Relaxed structures from a DFT study of the Σ59 (7-13)[11-2] symmetric tilt grain boundary in rock-salt ZrN

They can include metastable forms and reference structures, such as a clean host or a free molecule. Learned potentials proposed many of the starting structures, and made any amorphous part.

One form of the boundary (38 N and 38 Zr atoms), relaxed in r2SCAN:
76
Lattice="5.6165 0 0 0.9361 7.1902 0 0 0 24.0907" pbc="T T T"
Zr 4.019 5.793 0.227
N 3.087 3.742 0.565
Zr 2.184 1.661 0.848
N 2.17 6.768 1.155
Zr 1.207 4.702 1.423
N 5.867 2.654 1.722
Zr 4.942 0.558 2.054
N 4.989 5.676 2.387
Zr 4.051 3.647 2.766
N 3.146 1.536 2.981
Zr 3.089 6.625 3.319
N 2.127 4.602 3.445
Zr 1.266 2.471 3.637
N 0.313 0.391 4.133
Zr 5.998 5.521 4.629
N 5.109 3.47 4.755
Zr 4.201 1.399 5.03
N 4.164 6.651 5.161
Zr 0.839 3.112 6.537
N 1.62 5.157 6.572
Zr 2.672 7.114 6.655
N 2.656 2.069 7.144
Zr 3.489 4.208 7.57
N 4.35 6.267 7.938
Zr 4.374 1.122 8.178
N 5.372 3.22 8.413
Zr 6.234 5.336 8.657
N 0.68 0.151 8.975
Zr 1.597 2.194 9.326
N 2.548 4.307 9.569
Zr 3.444 6.387 9.94
N 3.478 1.259 10.226
Zr 4.453 3.335 10.468
N 5.343 5.408 10.79
Zr 5.344 0.271 11.123
N 0.67 2.35 11.397
Zr 1.596 4.427 11.717
N 2.513 6.516 12.018
Zr 2.534 1.397 12.272
N 3.466 3.448 12.611
Zr 4.368 5.529 12.893
N 4.383 0.422 13.2
Zr 5.346 2.488 13.469
N 0.686 4.536 13.767
Zr 1.61 6.632 14.099
N 1.563 1.514 14.432
Zr 2.502 3.543 14.812
N 3.406 5.654 15.027
Zr 3.464 0.565 15.365
N 4.426 2.588 15.491
Zr 5.286 4.719 15.682
N 6.24 6.799 16.178
Zr 0.554 1.67 16.675
N 1.444 3.72 16.8
Zr 2.352 5.791 17.076
N 2.388 0.539 17.207
N 4.933 2.033 18.618
Zr 5.714 4.078 18.582
Zr 3.88 0.076 18.701
N 3.897 5.122 19.19
Zr 3.064 2.982 19.616
N 2.203 0.923 19.983
Zr 2.179 6.068 20.223
N 1.181 3.97 20.459
Zr 0.319 1.854 20.702
N 5.872 7.039 21.021
Zr 4.956 4.996 21.372
N 4.005 2.883 21.614
Zr 3.109 0.804 21.985
N 3.075 5.932 22.271
Zr 2.099 3.855 22.513
N 1.21 1.782 22.835
Zr 1.208 6.92 23.169
N 5.883 4.84 23.443
Zr 4.956 2.763 23.763
N 4.04 0.675 24.063

One form of the boundary (82 N and 82 Zr atoms), relaxed in r2SCAN:
164
Lattice="11.2331 0 0 0.9361 7.1902 0 0 0 26.0145" pbc="T T T"
Zr 3.928 0.978 0.079
N 9.514 6.062 0.247
N 3.934 6.085 0.34
Zr 8.58 4.004 0.541
Zr 2.95 3.993 0.605
N 7.661 1.941 0.861
N 2.055 1.94 0.967
Zr 7.652 7.043 1.211
Zr 2.076 7.06 1.208
N 1.121 4.985 1.479
N 6.736 4.972 1.486
Zr 11.398 2.929 1.777
Zr 5.791 2.932 1.876
N 10.522 0.807 2.054
N 4.827 0.866 2.126
Zr 4.815 5.927 2.404
Zr 10.468 5.934 2.371
N 9.507 3.887 2.584
N 3.878 3.896 2.675
Zr 8.681 1.755 2.89
Zr 3.078 1.844 3.241
N 8.673 6.89 3.327
N 3.04 6.933 3.397
Zr 7.761 4.809 3.557
Zr 2.057 4.832 3.721
N 6.83 2.777 3.828
N 1.076 2.833 3.862
Zr 0.2 0.744 4.046
Zr 5.892 0.795 4.059
N 11.376 5.739 4.278
N 9.775 1.665 5.098
N 4.133 1.501 5.279
Zr 10.901 3.713 5.425
Zr 9.612 6.608 5.546
N 8.7 4.607 5.608
Zr 7.923 2.618 5.657
N 2.906 4.801 5.654
Zr 3.805 6.811 5.669
Zr 4.586 3.747 6.375
N 5.497 5.793 6.807
N 11.13 5.869 6.908
Zr 5.549 0.684 7.089
Zr 11.14 0.816 7.061
N 0.718 2.905 7.242
N 6.476 2.81 7.344
Zr 1.726 4.917 7.501
Zr 7.414 4.917 7.59
N 2.679 6.978 7.803
N 8.308 6.911 7.94
Zr 2.602 1.863 8.223
Zr 8.213 1.762 8.449
N 3.632 3.92 8.404
N 9.154 3.939 8.659
Zr 4.489 6.018 8.748
Zr 10.121 5.973 8.794
N 4.534 0.866 9.102
N 10.148 0.863 9.116
Zr 5.466 2.933 9.38
Zr 11.021 2.984 9.379
N 0.778 5.019 9.685
N 6.395 4.999 9.711
Zr 1.721 7.102 9.957
Zr 7.32 7.053 10.053
N 1.721 1.989 10.25
N 7.289 1.978 10.397
Zr 2.666 4.036 10.551
Zr 8.27 4.02 10.679
N 3.585 6.107 10.91
N 9.182 6.1 10.969
Zr 3.589 0.984 11.173
Zr 9.215 0.988 11.256
N 4.522 3.068 11.478
N 10.131 3.069 11.507
Zr 5.446 5.143 11.824
Zr 11.062 5.117 11.798
N 5.447 0.012 12.133
N 11.078 0.007 12.098
Zr 0.776 2.114 12.345
Zr 6.386 2.082 12.433
N 1.726 4.16 12.656
N 7.305 4.162 12.759
Zr 2.614 6.237 12.999
Zr 8.241 6.212 13.086
N 2.655 1.128 13.254
N 8.235 1.105 13.348
Zr 3.589 3.186 13.548
Zr 9.219 3.197 13.613
N 4.508 5.249 13.868
N 10.115 5.25 13.974
Zr 4.517 0.148 14.218
Zr 10.094 0.13 14.215
N 5.433 2.218 14.493
N 11.049 2.206 14.486
Zr 0.771 4.261 14.784
Zr 6.379 4.258 14.884
N 7.342 6.324 15.133
N 1.648 6.383 15.061
Zr 1.701 1.256 15.378
Zr 7.354 1.263 15.411
N 2.662 3.304 15.591
N 8.291 3.294 15.683
Zr 3.488 5.435 15.898
Zr 9.091 5.347 16.248
N 3.496 0.3 16.335
N 9.129 0.257 16.405
Zr 4.408 2.382 16.564
Zr 10.112 2.358 16.728
N 5.339 4.413 16.835
N 11.093 4.357 16.869
Zr 6.277 6.395 17.066
Zr 11.969 6.447 17.053
N 0.793 1.451 17.286
N 2.394 5.525 18.105
N 8.037 5.689 18.286
Zr 1.268 3.477 18.432
Zr 2.557 0.582 18.553
N 3.47 2.584 18.615
Zr 8.364 0.379 18.676
N 9.264 2.39 18.661
Zr 4.247 4.572 18.664
Zr 7.583 3.443 19.383
N 6.672 1.398 19.814
N 1.039 1.321 19.915
Zr 1.029 6.374 20.068
Zr 6.62 6.507 20.097
N 11.451 4.285 20.249
N 5.693 4.38 20.351
Zr 10.443 2.273 20.508
Zr 4.755 2.273 20.597
N 9.49 0.212 20.811
N 3.862 0.279 20.947
Zr 9.567 5.328 21.23
N 8.537 3.27 21.412
Zr 3.957 5.428 21.456
N 3.015 3.251 21.667
Zr 2.048 1.217 21.801
Zr 7.68 1.172 21.755
N 2.021 6.327 22.124
N 7.635 6.324 22.11
Zr 1.148 4.207 22.387
Zr 6.703 4.257 22.387
N 5.774 2.191 22.718
N 11.391 2.172 22.692
Zr 10.448 0.089 22.964
Zr 4.849 0.137 23.06
N 10.448 5.202 23.257
N 4.88 5.212 23.405
Zr 9.503 3.154 23.558
Zr 3.899 3.17 23.686
N 8.584 1.083 23.917
N 2.987 1.09 23.976
Zr 8.58 6.206 24.18
Zr 2.954 6.202 24.263
N 2.038 4.121 24.514
N 7.647 4.122 24.485
Zr 6.723 2.047 24.831
Zr 1.108 2.073 24.805
N 1.091 7.183 25.105
N 6.722 7.178 25.141
Zr 5.784 5.109 25.441
Zr 11.393 5.076 25.352
N 10.444 3.031 25.664
N 4.864 3.028 25.767
Zr 9.555 0.953 26.007

One form of the boundary (80 N and 80 Zr atoms), relaxed in r2SCAN:
160
Lattice="6.5526 7.1902 0 -4.6805 7.1902 0 0 0 25.4222" pbc="T T T"
N -1.087 4.318 0.032
N -0.163 11.508 0.03
Zr -1.071 9.436 0.338
Zr 4.545 9.442 0.364
N 3.597 7.361 0.632
N -2.018 7.367 0.651
Zr -2.957 5.278 0.909
Zr 2.653 5.277 0.957
N 1.741 3.209 1.249
N 2.642 10.413 1.231
Zr 0.806 1.158 1.535
Zr 1.764 8.336 1.565
N 0.794 6.274 1.821
N 1.72 13.446 1.791
Zr -0.147 4.194 2.094
Zr 0.747 11.384 2.112
N -1.08 2.136 2.46
N -0.126 9.317 2.486
Zr -1.044 7.226 2.725
Zr 4.531 7.214 2.732
N -1.989 5.166 3.024
N 3.612 5.155 3.077
Zr 2.621 3.142 3.374
Zr 3.552 10.337 3.353
N -2.935 8.232 3.632
N 2.67 8.223 3.618
Zr -3.93 6.148 3.904
Zr 1.705 6.108 3.922
N 1.667 11.276 4.123
N 0.753 4.055 4.153
Zr -0.154 2.03 4.471
Zr 0.798 9.19 4.531
N -0.046 7.088 4.888
N 5.571 7.101 4.9
Zr -1.042 5.013 5.187
Zr -0.021 12.134 5.313
Zr 3.759 8.167 5.513
N -1.101 10.174 5.48
N 4.527 10.216 5.48
Zr -1.884 8.065 5.558
N -2.829 6.061 5.655
Zr 1.296 6.702 7.032
N 1.297 11.843 6.969
Zr 2.2 13.821 7.019
N 2.264 8.71 7.211
N 1.316 1.483 7.252
Zr 3.23 10.746 7.268
Zr 2.341 3.454 7.361
N 2.996 5.611 8.001
N -2.668 5.624 8.211
Zr 3.964 7.718 8.445
Zr -1.636 7.677 8.474
N -0.777 9.845 8.623
N 4.806 9.861 8.621
Zr -0.797 4.689 8.847
Zr 0.189 11.87 8.778
N 0.235 6.756 9.099
N 5.827 6.769 9.142
Zr 1.122 8.87 9.337
Zr 0.185 1.697 9.352
N 1.118 3.712 9.696
N 2.033 10.911 9.783
Zr 2.007 5.77 10.007
Zr -3.625 5.787 10.085
N -2.667 7.881 10.369
N 2.946 7.88 10.358
Zr -1.741 9.959 10.654
Zr 3.89 9.957 10.665
N -1.704 4.824 10.964
N 3.911 4.815 10.964
Zr -0.733 6.892 11.256
Zr 4.847 6.897 11.273
N -0.766 1.787 11.511
N 0.163 8.978 11.525
Zr 0.158 3.835 11.851
Zr 1.081 11.015 11.888
N 1.097 5.91 12.163
N 2.012 13.099 12.179
Zr -3.576 8.003 12.432
Zr 2.05 7.991 12.421
N 2.036 2.873 12.741
N 2.959 10.062 12.743
Zr 2.943 4.945 13.049
Zr -2.672 4.939 13.075
N -1.724 7.019 13.343
N 3.89 7.014 13.362
Zr 4.829 9.102 13.62
Zr -0.781 9.103 13.669
N -0.77 3.967 13.942
N 0.132 11.171 13.96
Zr 1.067 13.222 14.246
Zr 0.108 6.044 14.276
N 0.153 0.935 14.502
N 1.079 8.107 14.532
Zr 1.125 2.996 14.823
Zr 2.019 10.187 14.805
N 1.999 5.064 15.197
N 2.952 12.245 15.171
Zr -2.659 7.167 15.443
Zr 2.916 7.155 15.436
N 3.861 9.214 15.735
N -1.74 9.226 15.788
Zr -1.68 4.044 16.064
Zr -0.749 11.239 16.085
N 4.807 6.148 16.344
N -0.798 6.158 16.329
Zr 5.802 8.233 16.615
Zr 0.167 8.273 16.633
N 0.205 3.104 16.834
N 1.119 10.325 16.864
Zr 1.074 5.191 17.242
Zr 2.026 12.35 17.182
N -3.699 7.28 17.612
N 1.918 7.293 17.599
Zr 2.914 9.368 17.898
Zr 1.893 2.247 18.024
N -2.655 4.164 18.191
N 2.973 4.206 18.191
Zr -1.887 6.213 18.225
Zr 3.756 6.316 18.269
N 4.701 8.32 18.366
Zr -0.328 0.56 19.73
N 0.576 2.538 19.68
Zr 0.576 7.678 19.743
N -0.392 5.671 19.922
Zr -1.358 3.634 19.979
N 0.557 12.897 19.963
Zr -0.469 10.926 20.072
N -1.124 8.77 20.712
N 4.541 8.757 20.922
Zr -2.092 6.662 21.156
Zr 3.508 6.704 21.185
N -2.934 4.52 21.332
N 2.649 4.536 21.334
Zr 1.683 2.511 21.489
Zr 2.669 9.691 21.558
N 1.638 7.625 21.81
N -3.955 7.612 21.853
Zr 0.75 5.511 22.048
Zr 1.687 12.684 22.063
N 0.754 10.668 22.407
N -0.161 3.469 22.494
Zr -0.134 8.61 22.718
Zr 5.498 8.594 22.796
N -1.074 6.501 23.07
N 4.539 6.5 23.08
Zr -2.018 4.424 23.376
Zr 3.613 4.421 23.365
N -2.039 9.565 23.675
N 3.576 9.556 23.675
Zr -2.974 7.484 23.984
Zr 2.605 7.488 23.967
N 1.709 5.403 24.236
N 2.638 12.593 24.222
Zr 0.791 3.365 24.599
Zr 1.714 10.545 24.562
N -0.14 1.281 24.89
N 0.775 8.47 24.874
Zr -0.177 6.389 25.132
Zr 5.448 6.377 25.143

One form of the boundary (40 N and 40 Zr atoms), relaxed in r2SCAN:
80
Lattice="5.6165 0 0 0.9361 7.1902 0 0 0 25.9577" pbc="T T T"
Zr 4.919 5.178 0.292
N 3.974 3.1 0.576
Zr 3.004 1.017 0.833
N 3.037 6.137 1.143
Zr 2.106 4.07 1.463
N 1.158 1.99 1.751
Zr 1.153 7.109 2.053
N 5.841 5.051 2.377
Zr 4.935 2.969 2.643
N 3.969 0.904 2.95
Zr 3.948 6.026 3.228
N 3.032 3.947 3.557
Zr 2.093 1.856 3.881
N 2.11 6.986 4.166
Zr 1.132 4.967 4.495
N 5.853 2.856 4.684
Zr 4.876 0.795 5.057
N 4.882 5.925 5.297
Zr 3.996 3.788 5.529
N 3.06 1.722 6.019
Zr 3.192 6.807 6.314
N 2.162 4.794 6.504
Zr 1.294 2.774 6.705
Zr 3.848 1.657 8.393
N 3.775 6.795 8.498
N 2.017 2.669 8.604
Zr 2.825 4.735 8.589
N 4.55 3.835 9.429
Zr 5.419 5.971 9.729
N 5.346 0.839 9.947
Zr 0.714 2.852 10.226
N 1.703 4.96 10.484
Zr 2.577 7.065 10.809
N 2.578 1.903 11.269
Zr 3.519 3.953 11.477
N 4.491 6.059 11.696
Zr 4.427 0.947 12.032
N 5.404 2.989 12.361
Zr 0.758 5.083 12.594
N 1.657 7.16 12.903
Zr 1.633 2.012 13.271
N 2.579 4.091 13.555
Zr 3.548 6.173 13.812
N 3.516 1.053 14.122
Zr 4.447 3.121 14.442
N 5.395 5.2 14.729
Zr 5.4 0.081 15.032
N 0.712 2.139 15.356
Zr 1.618 4.221 15.622
N 2.584 6.286 15.929
Zr 2.604 1.165 16.207
N 3.521 3.244 16.536
Zr 4.46 5.335 16.86
N 4.443 0.204 17.145
Zr 5.421 2.223 17.474
N 0.7 4.334 17.663
Zr 1.677 6.395 18.036
N 1.671 1.265 18.276
Zr 2.557 3.402 18.508
N 3.493 5.468 18.998
Zr 3.361 0.383 19.293
N 4.391 2.397 19.483
Zr 5.258 4.417 19.684
Zr 2.705 5.533 21.372
N 2.778 0.395 21.477
Zr 3.727 2.455 21.568
N 4.536 4.521 21.583
N 2.003 3.355 22.407
Zr 1.133 1.219 22.708
N 1.207 6.351 22.925
Zr 5.839 4.338 23.205
N 4.85 2.23 23.463
Zr 3.976 0.125 23.788
N 3.975 5.288 24.247
Zr 3.033 3.237 24.456
N 2.062 1.131 24.675
Zr 2.126 6.243 25.011
N 1.149 4.201 25.34
Zr 5.795 2.107 25.572
N 4.896 0.03 25.882

One form of the boundary (40 N and 40 Zr atoms), relaxed in r2SCAN:
80
Lattice="5.6165 0 0 0.9361 7.1902 0 0 0 26.2386" pbc="T T T"
N 2.694 2.591 0.166
Zr 1.762 0.526 0.464
N 1.736 5.634 0.731
Zr 0.819 3.552 1.082
N 5.481 1.505 1.361
Zr 5.528 6.615 1.657
N 4.566 4.553 1.962
Zr 3.597 2.486 2.24
N 2.685 0.402 2.582
Zr 2.647 5.499 2.836
N 1.761 3.443 3.202
Zr 0.755 1.444 3.516
N 6.438 6.503 3.682
Zr 5.425 4.428 4.061
N 4.524 2.387 4.349
Zr 3.634 0.27 4.524
N 3.618 5.383 4.935
Zr 2.799 3.256 5.358
N 1.859 1.204 5.529
Zr 1.888 6.38 5.665
N 2.169 6.39 7.643
Zr 2.155 1.207 7.702
N 3.091 3.232 7.709
Zr 3.875 5.253 8.234
N 3.863 0.231 8.543
Zr 4.792 2.325 8.894
N 5.696 4.383 9.153
Zr 0.993 6.424 9.353
N 1.072 1.305 9.677
Zr 1.937 3.415 9.944
N 2.954 5.452 10.253
Zr 2.904 0.348 10.618
N 3.885 2.412 10.867
Zr 4.805 4.473 11.239
N 5.734 6.547 11.498
Zr 5.775 1.431 11.767
N 1.057 3.503 12.094
Zr 2.01 5.559 12.366
N 1.987 0.448 12.714
Zr 2.944 2.526 12.975
N 3.859 4.599 13.286
Zr 4.79 6.664 13.583
N 4.816 1.556 13.85
Zr 5.733 3.638 14.201
N 1.072 5.685 14.48
Zr 1.025 0.575 14.776
N 1.987 2.638 15.081
Zr 2.956 4.704 15.36
N 3.868 6.788 15.701
Zr 3.906 1.691 15.955
N 4.792 3.748 16.322
Zr 5.797 5.746 16.635
N 0.114 0.688 16.801
Zr 1.128 2.762 17.18
N 2.029 4.803 17.468
Zr 2.918 6.92 17.643
N 2.934 1.807 18.054
Zr 3.754 3.934 18.477
N 4.694 5.986 18.648
Zr 4.665 0.81 18.785
N 4.384 0.8 20.762
N 3.461 3.958 20.828
Zr 4.397 5.983 20.821
Zr 2.678 1.937 21.354
N 2.69 6.959 21.662
Zr 1.761 4.865 22.013
N 0.856 2.808 22.272
Zr 5.559 0.766 22.473
N 5.481 5.885 22.797
Zr 4.615 3.775 23.064
N 3.599 1.738 23.372
Zr 3.649 6.842 23.737
N 2.668 4.779 23.986
Zr 1.748 2.717 24.358
N 0.819 0.643 24.617
Zr 0.778 5.759 24.886
N 5.495 3.687 25.213
Zr 4.543 1.631 25.485
N 4.566 6.743 25.833
Zr 3.608 4.665 26.095

The cleaved cell (38 N and 38 Zr atoms, net moment 1.1 μB), relaxed in r2SCAN:
76
Lattice="5.6165 0 0 0.9361 7.1902 0 0 0 37.0907" pbc="T T F"
Zr 0.858 3.183 7.166
N 1.719 5.104 7.373
Zr 2.533 7.118 7.73
N 2.51 2.09 7.861
Zr 3.476 4.185 8.292
N 4.353 6.291 8.506
Zr 4.289 1.155 8.781
N 5.391 3.202 9.059
Zr 6.207 5.328 9.322
N 0.679 0.155 9.665
Zr 1.592 2.242 9.999
N 2.555 4.305 10.287
Zr 3.476 6.366 10.645
N 3.498 1.264 10.87
Zr 4.486 3.327 11.14
N 5.363 5.403 11.487
Zr 5.377 0.272 11.738
N 0.683 2.346 12.091
Zr 1.613 4.426 12.406
N 2.534 6.52 12.698
Zr 2.562 1.394 12.941
N 3.496 3.446 13.281
Zr 4.39 5.533 13.579
N 4.413 0.416 13.856
Zr 5.367 2.486 14.156
N 0.705 4.533 14.444
Zr 1.634 6.627 14.779
N 1.589 1.514 15.104
Zr 2.529 3.541 15.494
N 3.427 5.654 15.703
Zr 3.481 0.558 16.047
N 4.448 2.579 16.171
Zr 5.312 4.724 16.359
N 6.264 6.797 16.854
Zr 0.574 1.665 17.353
N 1.463 3.717 17.483
Zr 2.379 5.783 17.758
N 2.41 0.539 17.882
N 4.954 2.029 19.293
Zr 5.738 4.074 19.26
Zr 3.896 0.075 19.386
N 3.915 5.126 19.866
Zr 3.089 2.986 20.299
N 2.215 0.92 20.66
Zr 2.192 6.068 20.893
N 1.198 3.976 21.143
Zr 0.334 1.854 21.37
N 5.887 7.039 21.701
Zr 4.968 4.99 22.049
N 4.025 2.877 22.302
Zr 3.123 0.802 22.655
N 3.095 5.93 22.961
Zr 2.118 3.857 23.198
N 1.23 1.782 23.53
Zr 1.222 6.918 23.84
N 5.885 4.844 24.114
Zr 4.967 2.764 24.421
N 4.035 0.679 24.71
Zr 4.029 5.795 25.058
N 3.093 3.738 25.306
Zr 2.209 1.663 25.66
N 2.174 6.778 25.95
Zr 1.21 4.699 26.171
N 5.899 2.637 26.503
Zr 4.96 0.578 26.77
N 4.948 5.699 27.169
Zr 3.956 3.646 27.462
N 3.121 1.502 27.762
Zr 3.038 6.628 28.205
N 2.087 4.631 28.293
Zr 1.204 2.576 28.448
N 0.269 0.477 28.881
Zr 5.774 5.466 29.147
N 5.104 3.435 29.428
Zr 4.198 1.38 29.624
N 4.268 6.71 29.925
